Relaxed surfaces of Ti2CuAuSi2 (Pmn21)

Miller indices refer to the conventional cell with roughly a = 3.8 Å, b = 6.3 Å, c = 7.4 Å. A slab's termination, or an adsorbate's site, needn't be the most stable one. Unless it was free, the lattice is the bulk crystal's, which may come from another functional.

A (120) slab (8 Au, 8 Cu, 16 Si and 16 Ti atoms), relaxed in RPBE:
48
Lattice="7.486 0 0 0 9.9907 0 0 0 23.4191" pbc="T T F"
Si 6.622 4.451 7.393
Si 4.73 9.353 7.371
Ti 6.138 1.865 7.695
Ti 5.249 6.793 7.776
Au 7.174 8.917 7.849
Cu 4.306 4.023 7.933
Au 3.378 1.409 7.976
Cu 0.511 6.294 8.178
Si 1.025 0.919 8.348
Ti 1.345 3.579 8.522
Si 2.862 5.899 8.456
Ti 2.527 8.519 8.557
Si 4.774 2.394 9.829
Si 6.63 7.382 9.886
Ti 6.273 4.757 10.029
Ti 5.139 9.719 10.063
Au 7.187 1.842 10.358
Cu 4.272 6.96 10.357
Au 3.374 4.318 10.567
Cu 0.553 9.223 10.641
Ti 1.395 6.466 10.93
Ti 2.542 1.409 10.956
Si 1.05 3.764 11.139
Si 2.861 8.811 11.106
Si 6.604 0.332 12.313
Si 4.793 5.379 12.28
Ti 5.138 2.677 12.49
Ti 6.285 7.734 12.463
Cu 4.296 9.911 12.778
Au 7.117 4.825 12.852
Cu 0.529 2.183 13.063
Au 3.444 7.302 13.061
Ti 2.53 4.386 13.39
Ti 1.396 9.415 13.356
Si 2.887 1.761 13.533
Si 1.031 6.75 13.59
Ti 6.27 0.624 14.862
Ti 5.088 5.564 14.897
Si 6.605 3.244 14.964
Si 4.768 8.224 15.071
Cu 4.254 2.849 15.241
Au 7.121 7.734 15.443
Cu 0.564 5.12 15.486
Au 3.431 0.226 15.57
Ti 1.506 2.35 15.644
Ti 2.395 7.278 15.724
Si 2.879 4.692 16.026
Si 0.987 9.781 16.049

A (120) slab with H added as an adsorbate (8 Au, 8 Cu, 1 H, 16 Si and 16 Ti atoms), relaxed in RPBE with the first 24 atoms held:
49
Lattice="7.486 0 0 0 9.9907 0 0 0 23.4191" pbc="T T F"
Si 6.622 4.451 6.143
Si 4.73 9.353 6.121
Ti 6.138 1.865 6.445
Ti 5.249 6.793 6.526
Au 7.174 8.917 6.599
Au 3.378 1.409 6.726
Cu 4.306 4.023 6.683
Cu 0.511 6.294 6.928
Si 1.025 0.919 7.098
Si 2.862 5.899 7.206
Ti 1.345 3.579 7.272
Ti 2.527 8.519 7.307
Si 4.774 2.394 8.579
Si 6.63 7.382 8.636
Ti 6.273 4.757 8.779
Ti 5.139 9.719 8.813
Au 7.187 1.842 9.108
Cu 4.272 6.96 9.107
Au 3.374 4.318 9.317
Cu 0.553 9.223 9.391
Ti 2.542 1.409 9.706
Ti 1.395 6.466 9.68
Si 1.05 3.764 9.889
Si 2.861 8.811 9.856
Si 4.798 5.369 11.027
Si 6.61 0.328 11.071
Ti 5.135 2.671 11.247
Ti 6.282 7.738 11.22
Cu 4.303 9.906 11.548
Au 7.127 4.837 11.594
Cu 0.532 2.18 11.801
Au 3.433 7.28 11.791
Ti 1.423 9.431 12.135
Ti 2.544 4.363 12.162
Si 2.884 1.745 12.282
Si 1.028 6.762 12.346
Ti 6.281 0.646 13.623
Ti 5.087 5.561 13.638
Si 6.616 3.279 13.686
Si 4.78 8.214 13.763
Cu 4.278 2.838 14.031
Cu 0.573 5.135 14.241
Au 7.133 7.745 14.208
Au 3.38 0.153 14.42
Ti 1.463 2.349 14.373
Ti 2.417 7.254 14.463
Si 2.881 4.685 14.795
Si 0.946 9.794 14.843
H 4.738 1.318 14.885

A (120) slab with H added as an adsorbate (8 Au, 8 Cu, 1 H, 16 Si and 16 Ti atoms), relaxed in RPBE with the first 24 atoms held:
49
Lattice="7.486 0 0 0 9.9907 0 0 0 23.4191" pbc="T T F"
Si 6.622 4.451 6.143
Si 4.73 9.353 6.121
Ti 6.138 1.865 6.445
Ti 5.249 6.793 6.526
Au 7.174 8.917 6.599
Au 3.378 1.409 6.726
Cu 4.306 4.023 6.683
Cu 0.511 6.294 6.928
Si 1.025 0.919 7.098
Si 2.862 5.899 7.206
Ti 1.345 3.579 7.272
Ti 2.527 8.519 7.307
Si 4.774 2.394 8.579
Si 6.63 7.382 8.636
Ti 6.273 4.757 8.779
Ti 5.139 9.719 8.813
Au 7.187 1.842 9.108
Cu 4.272 6.96 9.107
Au 3.374 4.318 9.317
Cu 0.553 9.223 9.391
Ti 2.542 1.409 9.706
Ti 1.395 6.466 9.68
Si 1.05 3.764 9.889
Si 2.861 8.811 9.856
Si 6.605 0.331 11.054
Si 4.79 5.357 11.054
Ti 5.139 2.672 11.233
Ti 6.278 7.743 11.252
Cu 4.302 9.914 11.508
Au 7.113 4.834 11.612
Cu 0.523 2.19 11.806
Au 3.417 7.272 11.793
Ti 2.513 4.365 12.135
Ti 1.396 9.419 12.107
Si 2.886 1.74 12.287
Si 1.026 6.75 12.384
Ti 6.254 0.623 13.597
Si 4.814 8.334 13.636
Si 6.589 3.253 13.708
Ti 5.014 5.609 13.702
Cu 4.25 2.826 13.98
Au 7.135 7.737 14.225
Cu 0.531 5.117 14.255
Au 3.403 0.201 14.362
Ti 1.473 2.31 14.386
Ti 2.5 7.165 14.485
Si 2.803 4.578 14.764
Si 0.955 9.779 14.801
H 4.274 6.798 14.974
